Relaxed surfaces of CsWNb5Ca4O20 (P-1)

Miller indices refer to the conventional cell with roughly a = 15.4 Å, b = 5.4 Å, c = 5.4 Å, alpha = 90.0°, beta = 89.5°, gamma = 90.0°. A slab's termination, or an adsorbate's site, needn't be the most stable one. Unless it was free, the lattice is the bulk crystal's, which may come from another functional.

A (100) slab (8 Ca, 2 Cs, 10 Nb, 40 O and 2 W atoms), relaxed in r2SCAN with the first 32 atoms held:
62
Lattice="7.6298 0 0 0.0111 7.6528 0 0 0 32.4466" pbc="T T F"
O 5.704 3.637 12.534
O 1.895 7.463 12.534
Ca 1.887 1.827 13.808
Ca 5.707 5.653 13.808
Ca 5.701 1.637 13.868
Ca 1.892 5.463 13.868
O 0.38 3.646 14.355
O 3.405 3.605 14.401
O 7.225 7.431 14.401
O 4.2 7.472 14.355
O 1.839 0.33 15.783
O 5.659 4.157 15.783
O 4.286 1.837 16.246
O 7.123 1.755 16.201
W 3.8 3.709 16.223
Nb 7.615 3.709 16.223
O 3.313 5.581 16.201
O 0.477 5.663 16.246
Nb 3.805 7.535 16.223
W 7.62 7.535 16.223
O 1.941 3.261 16.664
O 5.761 7.088 16.664
O 4.195 3.813 18.046
O 0.386 7.64 18.046
O 7.22 3.772 18.091
O 3.411 7.599 18.091
Ca 1.892 1.765 18.638
Ca 5.708 1.955 18.578
Ca 5.713 5.591 18.638
Ca 1.898 5.781 18.578
O 1.895 3.782 19.912
O 5.716 7.608 19.912
Cs 5.719 5.747 8.57
O 4.085 3.738 10.04
O 0.163 7.395 10.032
O 7.336 3.725 10.068
O 3.643 7.373 10.064
Nb 3.844 3.647 11.743
Nb 0.034 7.462 11.75
Nb 7.58 3.647 11.773
Nb 3.771 7.459 11.781
O 1.901 3.635 12.061
O 5.722 7.441 12.084
O 3.806 1.728 12.32
O 7.605 1.718 12.34
O 3.799 5.541 12.388
O 7.622 5.556 12.368
O 3.8 1.877 20.058
O 7.607 1.862 20.079
O 3.794 5.69 20.127
O 7.625 5.701 20.107
O 5.699 3.783 20.386
O 1.889 7.63 20.362
Nb 0.02 3.771 20.674
Nb 3.756 3.771 20.703
Nb 3.84 7.612 20.665
Nb 7.577 7.609 20.697
O 3.957 0.045 22.383
O 7.437 0.023 22.414
O 0.264 3.693 22.379
O 3.515 3.68 22.407
Cs 1.881 1.671 23.877
